Relaxed structures: Si0.5Ge0.4375Sn0.0625/Si0.78125Ge0.21875 on Si0.75Ge0.25(001)

Each layer is strained to the substrate's lattice, and an alloy is one quasirandom cell.

A superlattice of the two layers (Ge29Si64Sn3), relaxed in r2SCAN:
96
Lattice="7.7584 0 0 0 7.7584 0 0 0 33.3867" pbc="T T T"
Ge 3.99 0.017 0.64
Ge 7.642 0.019 0.655
Si 3.894 3.868 0.725
Ge 7.744 3.866 0.741
Si 5.786 3.847 2.131
Si 1.971 3.869 2.101
Sn 1.94 0.016 2.174
Si 5.811 0.044 2.15
Si 5.806 1.955 3.542
Ge 5.806 5.816 3.501
Si 1.947 2.096 3.611
Si 1.949 5.672 3.56
Si 3.882 1.982 4.94
Si 7.75 2.01 4.91
Ge 0.025 5.75 4.938
Ge 3.849 5.78 4.97
Ge 0.089 0.039 6.257
Si 3.789 0.039 6.259
Si 3.893 3.844 6.374
Si 7.741 3.843 6.371
Ge 1.972 0.054 7.783
Ge 1.939 3.833 7.76
Ge 5.817 3.886 7.763
Sn 5.792 7.753 7.794
Si 1.949 1.956 9.246
Ge 1.948 5.81 9.186
Ge 5.812 2.06 9.316
Si 5.81 5.697 9.258
Si 0.033 1.979 10.621
Ge 7.739 5.768 10.626
Si 3.848 2.004 10.654
Ge 3.898 5.74 10.66
Ge 3.979 0.03 11.974
Ge 7.657 0.031 11.96
Ge 0.036 3.836 12.121
Si 3.851 3.837 12.127
Sn 1.932 0.007 13.509
Si 5.825 0.045 13.453
Si 5.798 3.831 13.459
Si 1.968 3.86 13.546
Ge 5.82 5.817 14.804
Si 5.819 1.94 14.869
Si 1.94 2.044 15.01
Si 1.939 5.704 14.957
Si 3.913 1.932 16.278
Si 7.724 1.963 16.291
Ge 3.889 5.821 16.295
Ge 7.749 5.786 16.308
Si 7.75 0.027 17.64
Si 3.89 0.03 17.659
Ge 3.918 3.842 17.708
Si 7.724 3.843 17.708
Si 1.933 0.035 18.981
Si 5.828 0.007 19.021
Si 1.918 3.842 19.03
Si 5.845 3.872 19.109
Si 1.932 1.923 20.388
Si 5.829 1.919 20.415
Ge 1.935 5.834 20.37
Si 5.827 5.839 20.407
Si 3.874 1.905 21.732
Si 0.008 1.926 21.76
Si 7.745 5.832 21.773
Si 3.895 5.853 21.756
Si 0.001 0.003 23.123
Si 3.88 0.01 23.13
Si 0.023 3.877 23.097
Ge 3.856 3.871 23.102
Si 1.931 0.019 24.468
Si 5.828 0.024 24.474
Si 1.91 3.861 24.494
Ge 5.851 3.858 24.503
Si 1.905 1.928 25.841
Si 5.852 1.905 25.87
Ge 1.931 5.831 25.867
Ge 5.827 5.858 25.899
Si 0.006 1.923 27.243
Ge 3.873 1.904 27.21
Si 0.01 5.835 27.292
Si 3.868 5.852 27.262
Si 0.005 0.01 28.64
Si 0.008 3.87 28.595
Ge 3.869 3.894 28.617
Si 3.873 7.745 28.644
Si 1.941 0.023 29.994
Si 5.817 0.001 29.992
Si 1.909 3.859 29.988
Si 5.848 3.88 29.953
Si 5.818 1.969 31.312
Si 5.824 5.792 31.322
Si 1.938 1.945 31.359
Ge 1.933 5.816 31.379
Si 3.9 1.988 32.683
Si 7.735 1.96 32.674
Si 3.93 5.776 32.721
Si 7.706 5.804 32.722
